Relaxed point defects in HfGeS3 (Pnma)

Each is one defect in a periodic cell, named by the atoms that it adds and removes. Nearby atoms may have rearranged, and its site needn't be the most stable one. Unless it was free, the lattice is the bulk crystal's, which may come from another functional.

S in place of one Hf atom (Ge12Hf11S37, charge -4), loosely relaxed in r2SCAN+rVV10:
60
Lattice="9.2854 3.6085 0 0 10.8256 0 0 0 13.7186" pbc="T T T"
S 6.474 4.585 0.232
S 6.256 11.64 0.161
S 0.797 1.943 0.651
Hf 1.516 4.351 0.686
Hf 1.513 8.248 0.719
S 9.231 9.915 1.477
S 9 13.447 1.519
S 8.812 6.712 1.757
Ge 4.098 9.962 1.982
Ge 4.259 2.661 2.114
Ge 4.012 6.336 2.106
S 2.69 4.435 2.889
S 2.609 8.168 2.931
S 2.903 11.783 2.871
S 7.146 4.52 3.93
S 7.084 11.662 3.878
S 7.197 8.085 3.975
Ge 8.727 13.479 3.964
Ge 8.623 9.945 4.557
Ge 8.667 6.245 4.673
S 4.538 2.699 5.385
S 4.535 6.277 5.395
S 4.557 9.894 5.366
Hf 6.087 8.102 6.239
Hf 6.125 11.739 6.234
Hf 6.138 4.432 6.279
S 1.684 0.877 6.633
S 1.601 4.495 6.782
S 1.607 8.065 6.787
S 7.718 9.912 6.918
S 7.698 6.291 6.98
S 7.69 13.489 6.958
Hf 3.159 2.636 7.497
Hf 3.152 9.938 7.453
Hf 3.23 6.278 7.553
S 4.76 4.46 8.398
S 4.77 8.112 8.377
S 4.759 11.694 8.368
Ge 0.604 4.473 9.062
Ge 0.643 8.097 9.084
Ge 0.393 0.802 9.454
S 2.015 2.655 9.772
S 2.091 6.283 9.797
S 2.097 9.884 9.763
S 6.935 6.395 10.742
S 6.721 9.974 10.826
S 6.258 2.682 11.008
Ge 5.399 8.013 11.424
S 0.009 0.682 11.81
Ge 5.073 11.542 11.768
Ge 4.904 4.426 12.147
S 0.264 4.584 12.191
S 0.134 8.127 12.231
Hf 8.086 6.288 12.933
Hf 7.778 13.496 12.974
Hf 7.876 9.886 13.07
S 3.48 2.963 13.454
S 3.059 9.868 13.58
S 3.006 6.331 13.661
S 6.32 8.038 13.681

S in place of one Hf atom (Ge12Hf11S37, charge -1, atomic moments summing to 0.7 μB), loosely relaxed in r2SCAN+rVV10:
60
Lattice="9.2854 3.6085 0 0 10.8256 0 0 0 13.7186" pbc="T T T"
S 6.281 11.691 0.139
S 6.337 4.558 0.203
S 6.351 8.091 0.161
Hf 1.654 4.553 0.547
Hf 1.472 8.221 0.692
S 1.275 1.166 1.207
S 9.244 6.353 1.545
S 9.249 9.853 1.464
S 8.998 13.361 1.564
Ge 4.207 2.821 1.916
Ge 4.133 6.403 2.007
Ge 4.008 9.959 1.955
S 2.504 1.115 2.84
S 2.764 4.562 2.784
S 2.657 8.146 2.876
S 7.181 4.511 3.908
S 7.245 8.072 3.932
S 7.153 11.662 3.899
Ge 8.624 13.486 4.512
Ge 8.665 6.263 4.747
Ge 8.654 9.911 4.665
S 4.466 2.674 5.333
S 4.476 6.29 5.335
S 4.474 9.901 5.341
Hf 6.059 4.469 6.17
Hf 6.055 8.087 6.157
Hf 6.066 11.706 6.176
S 1.569 0.878 6.803
S 1.579 4.482 6.765
S 1.594 8.089 6.769
S 7.655 9.893 6.928
S 7.67 13.507 6.878
S 7.639 6.283 6.969
Hf 3.175 2.677 7.529
Hf 3.193 6.285 7.533
Hf 3.172 9.911 7.529
S 4.769 4.477 8.353
S 4.767 8.093 8.353
S 4.771 11.706 8.36
Ge 0.599 4.477 9.043
Ge 0.608 8.105 9.036
Ge 0.605 0.867 9.176
S 2.075 2.693 9.799
S 2.046 6.291 9.774
S 2.087 9.881 9.804
S 6.595 6.339 10.823
S 6.49 2.706 10.916
S 6.687 9.916 10.851
Ge 5.245 8.139 11.675
Ge 5.167 11.65 11.7
Ge 5.078 4.445 11.872
S 0.099 0.873 12.167
S 0.186 4.508 12.178
S 0.144 8.136 12.202
Hf 7.897 6.28 12.876
Hf 7.871 13.555 13.024
Hf 7.879 9.931 13.055
S 3.285 2.89 13.458
S 3.09 6.416 13.519
S 3.028 9.918 13.594

S in place of one Hf atom (Ge12Hf11S37, charge -3, atomic moments summing to 0.6 μB), relaxed in r2SCAN+rVV10:
60
Lattice="9.2854 3.6085 0 0 10.8256 0 0 0 13.7186" pbc="T T T"
S 6.338 8.074 0.051
S 6.483 4.571 0.242
S 6.288 11.645 0.164
S 0.84 1.93 0.732
Hf 1.591 4.332 0.668
Hf 1.456 8.214 0.668
S 0.021 6.304 1.483
S 9.064 13.403 1.533
S 8.859 6.744 1.799
Ge 3.901 10.022 1.784
Ge 4.393 2.733 1.892
Ge 4.156 6.325 1.938
S 2.83 4.444 2.823
S 2.791 8.207 2.824
S 3.066 11.793 2.842
S 7.126 4.52 3.943
S 7.076 11.66 3.902
S 7.13 8.094 3.99
Ge 8.606 13.481 4.341
Ge 8.59 9.911 4.614
Ge 8.625 6.28 4.688
S 4.496 2.69 5.388
S 4.489 6.274 5.403
S 4.501 9.888 5.379
Hf 6.057 11.717 6.234
Hf 6.074 4.449 6.276
Hf 6.034 8.101 6.272
S 1.615 0.867 6.633
S 1.543 4.485 6.8
S 1.541 8.064 6.795
S 7.665 9.906 6.946
S 7.694 13.484 6.88
S 7.641 6.288 6.997
Hf 3.102 2.626 7.49
Hf 3.162 6.279 7.546
Hf 3.09 9.931 7.464
S 4.705 4.453 8.392
S 4.705 8.109 8.392
S 4.714 11.688 8.373
Ge 0.57 4.462 9.124
Ge 0.59 8.084 9.136
Ge 0.355 0.812 9.463
S 1.987 2.635 9.778
S 2.062 6.277 9.811
S 2.043 9.887 9.774
S 6.762 9.943 10.836
S 6.862 6.35 10.857
S 6.419 2.673 10.982
Ge 5.377 8.052 11.524
Ge 5.149 11.596 11.72
S 0.051 0.721 11.861
Ge 5.072 4.462 12.009
S 0.266 4.552 12.199
S 0.17 8.106 12.185
Hf 8.119 6.267 13.023
Hf 7.891 9.871 13.07
Hf 7.883 13.5 13.053
S 3.513 2.941 13.393
S 3.041 9.895 13.442
S 3.035 6.321 13.566

S in place of one Ge atom (Ge11Hf12S37, charge +2), loosely relaxed in r2SCAN+rVV10:
60
Lattice="9.2854 3.6085 0 0 10.8256 0 0 0 13.7186" pbc="T T T"
S 6.278 4.506 0.134
S 6.279 8.114 0.132
S 6.281 11.721 0.132
Hf 1.49 0.895 0.703
Hf 1.488 4.501 0.706
Hf 1.483 8.113 0.706
S 9.166 6.303 1.534
S 9.175 9.914 1.532
S 9.172 13.536 1.528
Ge 4.091 2.703 2.095
Ge 4.08 6.31 2.113
Ge 4.087 9.91 2.098
S 2.649 4.498 2.913
S 2.643 8.116 2.914
S 2.653 11.722 2.905
S 7.055 4.496 3.862
S 7.095 8.131 3.888
S 7.141 11.719 3.889
Ge 8.566 6.299 4.449
Ge 8.638 9.911 4.51
Ge 8.598 13.555 4.497
S 4.456 2.68 5.368
S 4.455 6.319 5.397
S 4.469 9.936 5.363
Hf 6.085 4.531 6.166
Hf 6.096 8.08 6.183
Hf 6.158 11.726 6.189
S 1.572 4.457 6.796
S 1.581 8.158 6.769
S 7.673 6.302 6.9
S 7.705 9.905 6.922
S 7.682 13.557 6.897
S 1.474 0.897 7.09
Hf 3.322 2.761 7.509
Hf 3.112 6.31 7.549
Hf 3.325 9.87 7.497
S 4.747 4.526 8.408
S 4.742 8.098 8.413
S 4.79 11.721 8.365
Ge 0.434 4.514 8.947
Ge 0.42 8.112 8.895
S 0.983 0.9 9.176
S 1.86 6.322 9.742
S 2.048 2.556 9.862
S 2.034 10.058 9.851
S 6.692 2.707 10.826
S 6.685 6.311 10.829
S 6.707 9.918 10.822
Ge 5.259 4.507 11.646
Ge 5.264 8.121 11.638
Ge 5.272 11.724 11.634
S 0.166 0.899 12.218
S 0.165 4.498 12.231
S 0.163 8.118 12.232
Hf 7.854 6.315 13.039
Hf 7.867 9.919 13.042
Hf 7.856 13.524 13.039
S 3.058 2.701 13.601
S 3.054 6.31 13.611
S 3.054 9.92 13.603

S in place of one Ge atom (Ge11Hf12S37, charge +1, atomic moments summing to 0.7 μB), relaxed in r2SCAN+rVV10:
60
Lattice="9.2854 3.6085 0 0 10.8256 0 0 0 13.7186" pbc="T T T"
S 6.27 4.508 0.145
S 6.277 8.128 0.131
S 6.273 11.709 0.127
Hf 1.51 0.898 0.749
Hf 1.487 4.504 0.699
Hf 1.486 8.115 0.701
S 9.182 6.311 1.531
S 9.177 9.918 1.523
S 9.183 13.534 1.532
Ge 4.097 2.72 2.138
Ge 4.097 9.9 2.141
Ge 4.073 6.313 2.169
S 2.631 4.502 2.927
S 2.628 8.119 2.929
S 2.681 11.723 2.93
S 7.22 4.517 3.995
S 7.201 8.104 3.997
S 7.242 11.718 3.953
Ge 8.677 6.311 4.72
Ge 8.686 9.899 4.671
Ge 8.693 13.545 4.717
S 4.569 2.717 5.274
S 4.57 9.9 5.279
S 4.5 6.31 5.396
Hf 6.092 4.52 6.244
Hf 6.141 11.722 6.184
Hf 6.081 8.085 6.251
S 1.672 0.896 6.459
S 1.531 4.502 6.706
S 1.542 8.108 6.678
S 7.676 6.305 7.022
S 7.69 9.918 7.003
S 7.687 13.531 6.997
Hf 3.161 2.646 7.289
Hf 3.161 9.977 7.294
Hf 3.13 6.307 7.552
S 4.696 11.722 8.29
S 4.646 4.451 8.373
S 4.644 8.165 8.377
Ge 0.403 4.489 8.835
Ge 0.385 8.129 8.786
S 0.79 0.902 9.505
S 2.003 2.555 9.722
S 1.801 6.32 9.684
S 1.986 10.067 9.717
S 6.702 2.716 10.837
S 6.693 6.304 10.836
S 6.701 9.922 10.816
Ge 5.248 4.508 11.638
Ge 5.261 8.12 11.62
Ge 5.267 11.728 11.613
S 0.161 4.49 12.227
S 0.161 8.129 12.233
S 0.154 0.899 12.284
Hf 7.883 9.921 13.039
Hf 7.842 6.328 13.073
Hf 7.844 13.515 13.076
S 3.067 2.702 13.617
S 3.07 6.313 13.632
S 3.064 9.922 13.617

Hf in place of one S atom (Ge12Hf13S35, charge +2), loosely relaxed in r2SCAN+rVV10:
60
Lattice="9.2854 3.6085 0 0 10.8256 0 0 0 13.7186" pbc="T T T"
S 3.031 6.213 0.149
S 3.033 9.881 0.123
S 6.207 4.436 0.262
S 6.217 8.053 0.29
S 6.215 11.682 0.279
Hf 1.334 0.828 0.689
Hf 1.349 4.437 0.76
Hf 1.428 8.054 0.788
S 9.104 6.234 1.613
S 9.12 9.862 1.642
S 9.122 13.476 1.62
Ge 4.075 2.643 2.11
Ge 4.033 9.802 2.423
Ge 4.006 6.252 2.459
S 2.507 4.295 3.102
S 2.529 8.045 3.089
S 2.535 11.733 3.06
S 7.233 8.06 3.946
S 7.255 4.494 3.973
S 7.236 11.704 3.959
Ge 8.729 9.905 4.582
Ge 8.758 13.503 4.648
Ge 8.558 6.273 4.689
Hf 2.08 2.459 5.097
S 4.606 9.912 5.316
S 4.57 6.282 5.394
S 4.548 2.686 5.457
Hf 6.142 8.078 6.23
Hf 6.214 11.668 6.245
Hf 6.128 4.508 6.273
S 1.745 8.061 6.515
S 1.745 4.414 6.745
Ge 1.39 0.79 6.869
S 7.775 9.878 6.946
S 7.737 6.307 6.976
S 7.729 13.515 6.953
Hf 3.346 9.847 7.46
Hf 3.21 6.326 7.591
Hf 3.323 2.708 7.977
S 4.882 4.584 8.448
S 4.806 8.115 8.414
S 4.872 11.626 8.418
Ge 0.471 8.206 8.532
S 1.446 10.55 8.926
Ge 0.63 4.446 9.095
S 1.915 6.5 9.661
S 2.093 2.89 9.986
S 6.577 2.641 10.954
S 6.58 6.269 10.963
S 6.592 9.852 10.975
Ge 5.141 4.448 11.771
Ge 5.154 8.056 11.808
Ge 5.163 11.661 11.784
S 0.094 0.843 12.288
S 0.074 4.458 12.339
S 0.111 8.061 12.344
Hf 7.75 6.242 13.144
Hf 7.783 13.467 13.126
Hf 7.773 9.889 13.156
S 2.973 2.649 13.692

Hf in place of one S atom (Ge12Hf13S35, charge +4), relaxed in r2SCAN+rVV10:
60
Lattice="9.2854 3.6085 0 0 10.8256 0 0 0 13.7186" pbc="T T T"
S 6.248 4.503 0.126
S 6.217 8.158 0.094
S 6.24 11.688 0.082
Hf 1.3 0.897 0.53
Hf 1.445 4.542 0.651
Hf 1.455 8.088 0.657
S 9.18 6.28 1.498
S 9.178 9.925 1.506
S 9.182 13.563 1.504
Ge 4.154 6.308 2.016
Ge 3.65 2.53 2.144
Ge 3.672 10.102 2.143
S 2.676 4.516 2.874
S 2.689 8.113 2.87
S 7.16 4.493 3.878
S 7.167 8.138 3.884
S 7.209 11.723 3.962
Hf 3.286 11.733 4.371
Ge 8.636 6.316 4.501
Ge 8.699 9.908 4.597
Ge 8.669 13.535 4.57
S 4.57 2.696 5.321
S 4.538 6.316 5.34
S 4.572 9.948 5.313
Hf 6.168 4.593 6.173
Hf 6.159 8.041 6.176
S 1.768 0.916 6.258
Hf 6.294 11.736 6.309
S 1.599 4.507 6.708
S 1.593 8.128 6.707
S 7.773 6.321 6.889
S 7.732 9.872 6.939
S 7.753 13.595 6.932
Hf 3.148 6.319 7.503
Hf 3.162 2.75 7.567
Hf 3.156 9.895 7.554
S 4.766 4.481 8.309
S 4.759 8.165 8.304
S 4.74 11.732 8.321
Ge 0.554 4.543 8.954
Ge 0.548 8.089 8.951
Ge 0.285 0.904 9.603
S 1.938 2.659 9.71
S 2.031 6.32 9.736
S 1.932 9.976 9.7
S 6.726 2.727 10.794
S 6.681 6.294 10.802
S 6.756 9.91 10.751
Ge 5.261 8.141 11.517
Ge 5.298 11.703 11.494
Ge 5.224 4.492 11.596
S 0.128 0.908 12.135
S 0.146 4.483 12.213
S 0.158 8.138 12.21
Hf 7.734 6.379 13.046
Hf 7.861 9.929 12.99
Hf 7.751 13.465 13.047
S 3.039 6.315 13.551
S 3.086 2.657 13.661
S 3.084 9.977 13.66

Hf in place of one S atom (Ge12Hf13S35, charge +6), loosely relaxed in r2SCAN+rVV10:
60
Lattice="9.2854 3.6085 0 0 10.8256 0 0 0 13.7186" pbc="T T T"
S 6.211 8.127 0.125
S 6.242 11.653 0.13
Hf 1.368 0.919 0.233
S 6.148 4.443 0.176
S 3.195 9.953 0.437
Hf 1.563 4.488 0.599
Hf 1.356 7.991 0.614
S 0.033 2.591 1.432
S 9.19 9.809 1.478
S 9.263 13.649 1.476
Ge 4.524 2.947 1.612
Ge 4.113 6.504 2.061
Ge 2.52 10.037 2.61
S 2.958 4.451 2.684
S 2.268 7.887 3.084
S 7.15 4.483 3.832
S 7.227 8.128 3.842
S 7.294 11.753 3.897
Ge 8.627 6.288 4.483
Ge 8.76 9.912 4.605
Ge 8.667 13.583 4.589
Hf 2.881 11.776 4.801
S 4.426 10.024 5.236
S 4.421 2.692 5.296
S 4.52 6.338 5.331
Hf 6.146 4.605 6.129
Hf 6.174 8.059 6.12
Hf 6.269 11.746 6.193
S 1.641 0.922 6.782
S 1.643 4.493 6.833
S 7.778 6.328 6.818
S 1.637 8.174 6.836
S 7.717 9.904 6.874
S 7.731 13.6 6.865
Hf 3.177 6.335 7.541
Hf 3.255 2.804 7.767
Hf 3.251 9.874 7.753
S 4.881 4.537 8.332
S 4.877 8.14 8.309
S 4.867 11.743 8.321
Ge 0.625 4.564 9.106
Ge 0.638 8.089 9.096
Ge 0.485 0.903 9.507
S 2.143 6.327 9.824
S 2.055 2.693 9.894
S 2.085 9.953 9.894
S 6.62 2.683 10.835
S 6.754 9.884 10.759
S 6.644 6.243 10.858
Ge 5.255 8.118 11.534
Ge 5.253 11.619 11.538
Ge 5.124 4.477 11.583
S 9.27 4.48 12.024
S 0.106 4.444 12.192
S 0.118 8.113 12.201
Hf 7.826 9.867 12.999
Hf 7.714 13.414 13.024
Hf 7.742 6.391 13.069
S 3.092 2.667 13.419
S 3.057 6.39 13.541

Hf in place of one S atom (Ge12Hf13S35, charge -2), loosely relaxed in r2SCAN+rVV10:
60
Lattice="9.2854 3.6085 0 0 10.8256 0 0 0 13.7186" pbc="T T T"
S 6.363 4.511 0.117
S 6.356 8.096 0.111
S 6.346 11.727 0.125
Hf 1.505 4.509 0.724
Hf 1.507 8.095 0.73
Hf 1.615 0.896 0.937
S 9.181 9.913 1.527
S 9.235 6.315 1.617
S 9.236 13.513 1.612
Ge 3.937 2.715 2.132
Ge 3.899 9.92 2.149
Ge 4.088 6.3 2.254
S 2.62 4.544 2.943
S 2.625 8.061 2.944
S 7.103 11.714 3.895
S 7.166 4.522 3.953
S 7.118 8.158 3.968
Hf 3.274 11.738 4.175
Ge 8.574 6.351 4.713
Ge 8.554 9.945 4.742
Ge 8.549 13.498 4.706
S 4.404 2.824 5.249
S 4.37 9.833 5.27
S 4.438 6.324 5.384
S 1.593 0.985 5.865
Hf 5.897 11.732 6.107
Hf 6.021 4.46 6.216
Hf 5.985 8.204 6.231
S 1.488 4.526 6.693
S 1.471 8.169 6.801
S 7.574 6.329 6.949
S 7.595 13.498 6.946
S 7.586 9.984 6.98
Hf 2.962 2.582 7.454
Hf 3.116 6.342 7.512
Hf 2.975 10.079 7.467
S 4.614 4.431 8.318
S 4.633 8.186 8.348
S 4.665 11.757 8.285
Ge 0.838 0.723 8.932
Ge 0.453 4.505 8.885
Ge 0.587 8.185 9.104
S 1.943 2.749 9.708
S 1.933 6.27 9.73
S 2.206 9.824 9.877
S 6.815 2.708 10.842
S 6.821 6.3 10.831
S 6.758 9.929 10.816
Ge 5.372 4.504 11.585
Ge 5.348 8.091 11.594
Ge 5.35 11.753 11.627
S 0.234 4.499 12.252
S 0.219 8.119 12.257
S 0.332 0.886 12.391
Hf 7.982 6.284 13.081
Hf 7.907 9.91 13.053
Hf 7.976 13.564 13.097
S 3.079 2.7 13.637
S 3.086 9.915 13.643
S 3.1 6.304 13.661

Hf in place of one S atom (Ge12Hf13S35, charge -4), loosely relaxed in r2SCAN+rVV10:
60
Lattice="9.2854 3.6085 0 0 10.8256 0 0 0 13.7186" pbc="T T T"
S 6.359 4.505 0.064
S 6.335 8.109 0.061
S 6.326 11.725 0.054
Hf 1.509 4.519 0.661
Hf 1.516 8.12 0.663
Hf 1.605 0.903 0.961
S 9.176 9.929 1.474
S 9.201 6.331 1.559
S 9.205 13.512 1.554
Ge 3.756 10.018 2.23
Ge 3.814 2.635 2.277
Ge 4.042 6.29 2.401
S 2.515 4.547 2.943
S 2.546 8.069 2.926
S 7.221 4.513 3.933
S 7.234 8.117 3.941
S 7.24 11.733 3.871
Hf 2.985 11.744 4.531
Ge 8.666 6.295 4.74
Ge 8.641 9.923 4.715
Ge 8.628 13.543 4.68
S 4.429 2.774 5.11
S 4.412 9.868 5.098
S 4.462 6.313 5.317
Hf 5.862 11.726 6.032
Hf 5.955 8.275 6.15
Hf 5.957 4.353 6.171
S 1.523 0.894 6.617
S 1.592 4.513 6.66
S 1.603 8.122 6.659
S 7.542 6.319 6.863
S 7.618 9.976 6.912
S 7.632 13.475 6.889
Hf 3.247 2.636 7.325
Hf 3.262 10.002 7.325
Hf 3.178 6.325 7.499
S 4.777 11.735 8.329
S 4.708 4.497 8.366
S 4.711 8.132 8.366
Ge 0.509 4.475 8.801
Ge 0.519 8.173 8.801
Ge 0.51 0.906 9.113
S 1.982 2.688 9.612
S 1.988 9.959 9.615
S 1.888 6.314 9.655
S 6.814 2.718 10.79
S 6.803 6.312 10.804
S 6.757 9.927 10.773
Ge 5.356 4.511 11.512
Ge 5.327 8.111 11.536
Ge 5.336 11.752 11.531
S 0.217 4.503 12.19
S 0.209 8.116 12.187
S 0.31 0.892 12.322
Hf 7.921 9.917 13.027
Hf 7.974 6.3 13.072
Hf 7.974 13.55 13.065
S 3.046 2.696 13.63
S 3.048 9.933 13.578
S 3.106 6.306 13.657

Hf in place of one S atom (Ge12Hf13S35, charge +3, atomic moments summing to 0.6 μB), loosely relaxed in r2SCAN+rVV10:
60
Lattice="9.2854 3.6085 0 0 10.8256 0 0 0 13.7186" pbc="T T T"
S 6.274 4.506 0.125
S 6.267 8.135 0.082
S 6.273 11.708 0.087
Hf 1.447 0.898 0.702
Hf 1.469 4.527 0.674
Hf 1.475 8.101 0.679
S 9.188 6.29 1.524
S 9.173 9.922 1.504
S 9.194 13.556 1.534
Ge 3.79 2.608 2.129
Ge 4.13 6.314 2.063
Ge 3.811 10.012 2.132
S 2.664 4.533 2.889
S 2.666 8.092 2.89
S 7.146 4.497 3.859
S 7.139 8.135 3.855
S 7.176 11.723 3.928
Hf 3.194 11.733 4.29
Ge 8.62 6.323 4.473
Ge 8.669 9.908 4.547
Ge 8.642 13.529 4.538
S 4.519 2.691 5.298
S 4.506 6.313 5.324
S 4.516 9.953 5.289
Hf 6.136 4.583 6.148
Hf 6.12 8.054 6.146
S 1.711 0.916 6.244
Hf 6.239 11.734 6.268
S 1.574 4.507 6.703
S 1.57 8.126 6.701
S 7.73 6.324 6.863
S 7.697 9.879 6.899
S 7.715 13.582 6.906
Hf 3.128 2.732 7.547
Hf 3.134 6.317 7.499
Hf 3.122 9.912 7.535
S 4.738 4.468 8.293
S 4.731 8.175 8.284
S 4.721 11.732 8.31
Ge 0.536 8.092 8.948
Ge 0.539 4.539 8.954
Ge 0.254 0.903 9.719
S 1.929 2.674 9.699
S 2.02 6.318 9.731
S 1.923 9.96 9.688
S 6.756 2.729 10.811
S 6.726 6.295 10.812
S 6.747 9.923 10.765
Ge 5.286 8.132 11.546
Ge 5.306 11.722 11.537
Ge 5.263 4.5 11.606
S 0.234 0.9 12.21
S 0.168 4.484 12.219
S 0.173 8.142 12.221
Hf 7.883 9.928 12.993
Hf 7.806 6.35 13.054
Hf 7.815 13.494 13.063
S 3.082 2.681 13.644
S 3.05 6.315 13.576
S 3.079 9.947 13.643

Hf in place of one S atom (Ge12Hf13S35, charge +1, atomic moments summing to 0.6 μB), relaxed in r2SCAN+rVV10:
60
Lattice="9.2854 3.6085 0 0 10.8256 0 0 0 13.7186" pbc="T T T"
S 3.045 6.213 0.149
S 3.048 9.876 0.104
S 6.234 4.445 0.209
S 6.227 8.061 0.247
S 6.232 11.681 0.23
Hf 1.363 0.824 0.7
Hf 1.357 4.442 0.758
Hf 1.437 8.05 0.771
S 9.114 6.233 1.593
S 9.123 9.866 1.616
S 9.128 13.475 1.598
Ge 4.067 2.641 2.12
Ge 4.05 9.804 2.42
Ge 3.987 6.243 2.499
S 2.548 11.728 3.045
S 2.484 4.298 3.102
S 2.515 8.055 3.083
S 7.273 4.499 4.02
S 7.252 8.048 3.991
S 7.257 11.694 3.989
Ge 8.716 9.899 4.689
Ge 8.78 13.522 4.743
Ge 8.582 6.256 4.781
Hf 2.036 2.437 5.131
S 4.582 9.912 5.295
S 4.535 2.69 5.444
S 4.544 6.278 5.389
Hf 6.106 8.075 6.244
Hf 6.173 11.675 6.238
Hf 6.091 4.503 6.291
S 1.713 8.055 6.519
S 1.718 4.434 6.76
Ge 1.329 0.792 6.912
S 7.683 6.315 7.031
S 7.728 9.883 6.993
S 7.698 13.509 6.993
Hf 3.32 9.852 7.445
Hf 3.188 6.317 7.602
Hf 3.318 2.734 7.903
S 4.777 8.121 8.426
S 4.845 11.627 8.421
S 4.879 4.594 8.472
Ge 0.462 8.206 8.552
S 1.438 10.511 8.951
Ge 0.63 4.42 9.119
S 1.903 6.493 9.674
S 2.096 2.857 9.955
S 6.613 2.646 10.912
S 6.629 6.283 10.92
S 6.63 9.86 10.936
Ge 5.179 4.462 11.709
Ge 5.19 11.668 11.729
Ge 5.188 8.063 11.754
S 0.117 0.853 12.282
S 0.111 4.464 12.313
S 0.133 8.056 12.317
Hf 7.784 6.262 13.117
Hf 7.796 9.88 13.132
Hf 7.812 13.47 13.098
S 2.988 2.654 13.686

Hf in place of one S atom (Ge12Hf13S35, charge +5, atomic moments summing to 0.5 μB), loosely relaxed in r2SCAN+rVV10:
60
Lattice="9.2854 3.6085 0 0 10.8256 0 0 0 13.7186" pbc="T T T"
S 3.064 2.655 0.063
S 6.162 4.497 0.138
S 6.135 8.138 0.098
S 3.068 9.955 0.085
S 6.158 11.681 0.107
Hf 1.226 0.888 0.385
Hf 1.341 4.536 0.603
Hf 1.343 8.069 0.619
S 9.137 6.24 1.454
S 9.111 9.908 1.505
S 9.138 13.591 1.466
Ge 4.121 6.305 1.933
Ge 3.397 2.605 2.299
Ge 3.367 10.008 2.323
S 2.574 4.609 2.902
S 2.564 7.992 2.913
S 7.235 4.503 3.897
S 7.273 8.144 3.913
S 7.306 11.732 3.985
Ge 8.718 6.314 4.531
Hf 3.261 11.735 4.545
Ge 8.802 9.915 4.641
Ge 8.745 13.556 4.594
S 4.616 2.703 5.346
S 4.63 9.956 5.332
S 4.622 6.33 5.358
Hf 6.249 4.601 6.187
Hf 6.252 8.049 6.195
Hf 6.383 11.744 6.318
S 1.789 0.918 6.443
S 1.692 4.496 6.762
S 1.688 8.156 6.766
S 7.869 6.325 6.894
S 7.846 13.604 6.936
S 7.822 9.885 6.959
Hf 3.232 6.325 7.527
Hf 3.26 2.759 7.661
Hf 3.258 9.899 7.652
S 4.866 4.497 8.334
S 4.863 8.159 8.329
S 4.858 11.74 8.352
Ge 0.647 4.557 9.01
Ge 0.648 8.091 9.012
Ge 0.419 0.906 9.529
S 2.043 2.676 9.797
S 2.135 6.324 9.783
S 2.049 9.972 9.792
S 6.635 2.709 10.812
S 6.59 6.285 10.811
S 6.69 9.908 10.765
Ge 5.178 8.139 11.502
Ge 5.216 11.685 11.503
Ge 5.131 4.48 11.603
S 0.021 0.9 12.045
S 0.059 4.479 12.195
S 0.068 8.126 12.203
Hf 7.641 6.364 13.037
Hf 7.758 9.919 13
Hf 7.653 13.456 13.051
S 2.955 6.312 13.52

Hf in place of one S atom (Ge12Hf13S35, charge -1, atomic moments summing to 0.6 μB), loosely relaxed in r2SCAN+rVV10:
60
Lattice="9.2854 3.6085 0 0 10.8256 0 0 0 13.7186" pbc="T T T"
S 6.352 4.508 0.127
S 6.348 8.1 0.12
S 6.328 11.731 0.142
Hf 1.497 4.517 0.721
Hf 1.501 8.095 0.726
Hf 1.592 0.898 0.9
S 9.182 9.917 1.537
S 9.235 6.317 1.615
S 9.236 13.519 1.613
Ge 3.934 2.696 2.079
Ge 3.904 9.932 2.099
Ge 4.115 6.304 2.17
S 2.664 4.541 2.918
S 2.663 8.066 2.921
S 7.143 4.524 3.946
S 7.105 11.709 3.913
S 7.097 8.143 3.956
Hf 3.307 11.737 4.122
Ge 8.578 6.347 4.646
Ge 8.563 9.922 4.708
Ge 8.559 13.509 4.665
S 4.434 2.783 5.282
S 4.412 9.87 5.301
S 4.426 6.323 5.379
S 1.632 0.969 5.83
Hf 6.027 4.523 6.23
Hf 6.003 8.127 6.241
Hf 5.994 11.738 6.174
S 1.466 4.519 6.737
S 1.45 8.162 6.826
S 7.599 13.529 6.944
S 7.609 6.323 6.959
S 7.587 9.947 6.978
Hf 2.93 2.581 7.473
Hf 3.095 6.334 7.535
Hf 2.944 10.072 7.478
S 4.605 4.421 8.311
S 4.623 8.193 8.333
S 4.651 11.752 8.283
Ge 0.835 0.757 8.938
Ge 0.483 4.505 8.978
Ge 0.586 8.179 9.169
S 1.974 2.749 9.758
S 1.97 6.28 9.771
S 2.19 9.84 9.885
S 6.797 2.708 10.847
S 6.806 6.3 10.83
S 6.74 9.936 10.826
Ge 5.357 4.506 11.601
Ge 5.337 8.092 11.609
Ge 5.328 11.757 11.646
S 0.218 4.504 12.251
S 0.211 8.121 12.255
S 0.313 0.883 12.375
Hf 7.961 6.287 13.072
Hf 7.891 9.919 13.056
Hf 7.954 13.558 13.093
S 3.07 2.704 13.61
S 3.087 6.309 13.624
S 3.08 9.916 13.618
